Relaxed structures: P63mc GaN(10-10) on P3221 SiO2(10-10)

3 cells of GaN(10-10) on 2 of SiO2(10-10), with [0001] along [0001]; the film is strained by +3.9% and +2.1% in the plane and −1.6% along its normal. The learned potential PET-MAD placed the film on the substrate, for up to three pairs of terminations. DFT then relaxed up to 6 Å on each side of the interface, with the rest of the substrate held and the rest of the film rigid, and the same atoms of each slab alone.

The strained slab of P63mc GaN(10-10) alone (42 Ga and 42 N atoms), relaxed in r2SCAN+rVV10:
84
Lattice="0 5.3827 0 -9.748 0 0 0 0 30.24" pbc="T T F"
N -7.677 4.765 6.639
N -4.428 4.765 6.639
N -1.178 4.765 6.639
Ga -7.677 2.953 6.837
Ga -4.428 2.953 6.837
Ga -1.179 2.953 6.837
Ga -9.302 0.071 7.344
Ga -6.052 0.071 7.344
Ga -2.803 0.071 7.344
N -9.302 2.078 7.389
N -6.052 2.078 7.389
N -2.803 2.078 7.389
Ga -9.302 2.817 9.295
Ga -6.053 2.817 9.295
Ga -2.803 2.817 9.295
N -9.302 4.804 9.275
N -6.052 4.804 9.275
N -2.803 4.804 9.275
Ga -7.677 0.088 10.126
Ga -4.428 0.088 10.126
Ga -1.178 0.088 10.126
N -7.678 2.105 10.123
N -4.428 2.105 10.123
N -1.179 2.105 10.123
Ga -7.679 2.8 11.961
Ga -4.429 2.8 11.961
Ga -1.18 2.8 11.961
N -7.676 4.804 11.972
N -4.427 4.804 11.972
N -1.178 4.804 11.972
N -9.303 2.112 12.842
N -6.054 2.112 12.842
N -2.805 2.112 12.842
Ga -9.301 0.109 12.853
Ga -6.052 0.109 12.853
Ga -2.803 0.109 12.853
Ga -9.303 2.8 14.674
Ga -6.054 2.8 14.674
Ga -2.805 2.8 14.674
N -9.301 4.804 14.685
N -6.052 4.804 14.685
N -2.802 4.804 14.685
Ga -7.677 0.109 15.566
Ga -4.427 0.109 15.566
Ga -1.178 0.109 15.566
N -7.679 2.112 15.555
N -4.429 2.112 15.555
N -1.18 2.112 15.555
Ga -7.679 2.8 17.387
Ga -4.429 2.8 17.387
Ga -1.18 2.8 17.387
N -7.676 4.804 17.398
N -4.427 4.804 17.398
N -1.178 4.804 17.398
Ga -9.301 0.109 18.279
Ga -6.052 0.109 18.279
Ga -2.803 0.109 18.279
N -9.303 2.112 18.268
N -6.054 2.112 18.268
N -2.805 2.112 18.268
Ga -9.303 2.781 20.111
Ga -6.053 2.781 20.111
Ga -2.804 2.781 20.111
N -9.303 4.797 20.118
N -6.054 4.797 20.118
N -2.804 4.797 20.118
Ga -7.678 0.129 20.938
Ga -4.428 0.129 20.938
Ga -1.179 0.129 20.938
N -7.678 2.115 20.97
N -4.429 2.115 20.97
N -1.18 2.115 20.97
Ga -7.675 2.768 22.895
Ga -4.426 2.768 22.895
Ga -1.177 2.768 22.895
N -7.678 4.777 22.853
N -4.429 4.777 22.853
N -1.179 4.777 22.853
Ga -9.303 0.27 23.398
Ga -6.053 0.27 23.398
Ga -2.804 0.27 23.398
N -9.301 2.081 23.614
N -6.052 2.081 23.614
N -2.802 2.081 23.614

The interface (42 Ga, 42 N, 60 O and 30 Si atoms), relaxed in r2SCAN+rVV10:
174
Lattice="0 5.3827 0 -9.748 0 0 0 0 51.84" pbc="T T F"
O -8.764 3.945 6.536
O -3.89 3.945 6.536
O -6.995 0.761 6.774
O -2.122 0.761 6.774
Si -8.28 5.165 7.325
Si -3.406 5.165 7.325
Si -5.91 1.584 7.543
Si -1.036 1.584 7.543
O -9.342 1.032 7.631
O -4.468 1.032 7.631
O -6.19 2.802 8.487
O -1.316 2.802 8.487
O -7.778 4.863 8.889
O -2.904 4.863 8.889
Si -7.112 3.586 9.585
Si -2.238 3.586 9.585
O -8.122 2.469 10.16
O -3.248 2.469 10.16
O -6.176 4.16 10.771
O -1.302 4.16 10.771
O -5.216 1.18 11.294
O -0.342 1.18 11.294
Si -8.619 1.802 11.539
Si -3.745 1.802 11.539
Si -6.179 0 11.84
Si -1.305 0 11.84
O -7.656 0.604 12.066
O -2.782 0.604 12.066
O -8.641 2.984 12.634
O -3.767 2.984 12.634
O -5.636 4.779 13.232
O -0.762 4.779 13.232
Si -9.575 3.588 13.8
Si -4.701 3.588 13.8
O -5.636 2.398 14.369
O -0.762 2.398 14.369
O -8.641 4.193 14.967
O -3.767 4.193 14.967
O -7.656 1.19 15.535
O -2.782 1.19 15.535
Si -6.179 1.794 15.761
Si -1.305 1.794 15.761
Si -8.616 0 16.061
Si -3.742 0 16.061
O -5.219 0.604 16.287
O -0.345 0.604 16.287
O -6.204 2.984 16.855
O -1.33 2.984 16.855
O -8.073 4.779 17.453
O -3.199 4.779 17.453
Si -7.138 3.588 18.021
Si -2.264 3.588 18.021
O -8.073 2.398 18.59
O -3.199 2.398 18.59
O -6.204 4.193 19.188
O -1.33 4.193 19.188
O -5.219 1.19 19.756
O -0.345 1.19 19.756
Si -8.616 1.794 19.982
Si -3.742 1.794 19.982
Si -6.179 0 20.282
Si -1.305 0 20.282
O -7.656 0.604 20.508
O -2.782 0.604 20.508
O -8.641 2.984 21.076
O -3.767 2.984 21.076
O -5.637 4.745 21.671
O -0.764 4.818 21.68
Si -9.543 3.649 22.208
Si -4.605 3.664 22.303
O -0.722 2.457 22.77
O -5.399 2.556 23.193
O -8.499 4.287 23.244
O -3.625 4.443 23.328
O -7.317 1.085 24.121
O -2.579 1.277 24.185
Si -1.093 1.895 24.227
Si -8.456 5.372 24.429
Si -5.946 1.836 24.536
Si -3.498 0.019 24.626
O -0.136 0.68 24.636
O -4.914 0.693 25.076
O -0.878 3.184 25.215
O -6.209 2.9 25.762
O -8.209 4.521 25.765
O -2.972 4.499 25.881
Si -1.886 3.421 26.479
Si -7.613 3.264 26.565
O -8.306 1.819 26.738
O -2.248 1.884 26.854
N -1.431 4.126 28.05
Ga -8.002 0.671 28.172
Ga -1.572 0.75 28.19
N -7.82 4.027 28.187
N -4.689 4.075 28.406
Ga -4.712 0.52 28.533
Ga -9.557 3.338 28.99
N -9.65 1.332 29.075
N -6.365 1.342 29.088
Ga -3.111 3.337 29.108
N -3.126 1.344 29.233
Ga -6.252 3.34 29.16
Ga -9.617 0.635 30.903
N -9.59 4.008 30.861
Ga -6.372 0.627 30.957
Ga -3.087 0.617 31.015
N -6.355 4.012 30.996
N -3.053 4.008 30.973
N -7.995 1.318 31.804
N -4.74 1.319 31.83
N -1.457 1.32 31.834
Ga -7.986 3.326 31.814
Ga -4.707 3.326 31.83
Ga -1.444 3.321 31.817
Ga -7.97 0.628 33.646
Ga -4.721 0.628 33.646
Ga -1.471 0.628 33.646
N -7.968 4.007 33.657
N -4.719 4.007 33.657
N -1.469 4.007 33.657
N -9.595 1.317 34.526
N -6.345 1.317 34.526
N -3.096 1.317 34.526
Ga -9.593 3.32 34.538
Ga -6.343 3.32 34.538
Ga -3.094 3.32 34.538
Ga -9.595 0.628 36.359
Ga -6.345 0.628 36.359
Ga -3.096 0.628 36.359
N -9.593 4.007 36.37
N -6.343 4.007 36.37
N -3.094 4.007 36.37
N -7.97 1.317 37.239
N -4.721 1.317 37.239
N -1.471 1.317 37.239
Ga -7.968 3.32 37.251
Ga -4.719 3.32 37.251
Ga -1.469 3.32 37.251
Ga -7.97 0.628 39.072
Ga -4.721 0.628 39.072
Ga -1.471 0.628 39.072
N -7.968 4.007 39.083
N -4.719 4.007 39.083
N -1.469 4.007 39.083
N -9.595 1.317 39.952
N -6.345 1.317 39.952
N -3.096 1.317 39.952
Ga -9.593 3.32 39.964
Ga -6.343 3.32 39.964
Ga -3.094 3.32 39.964
Ga -9.594 0.647 41.796
Ga -6.345 0.647 41.796
Ga -3.095 0.647 41.796
N -9.594 4.015 41.802
N -6.345 4.015 41.802
N -3.096 4.015 41.802
Ga -7.969 3.3 42.623
Ga -4.72 3.3 42.623
Ga -1.47 3.3 42.623
N -7.97 1.313 42.655
N -4.72 1.313 42.655
N -1.471 1.313 42.655
N -7.969 4.035 44.538
N -4.72 4.035 44.538
N -1.471 4.035 44.538
Ga -7.967 0.66 44.58
Ga -4.718 0.66 44.58
Ga -1.468 0.66 44.58
Ga -9.594 3.159 45.082
Ga -6.345 3.159 45.082
Ga -3.095 3.159 45.082
N -9.592 1.347 45.299
N -6.343 1.347 45.299
N -3.094 1.347 45.299
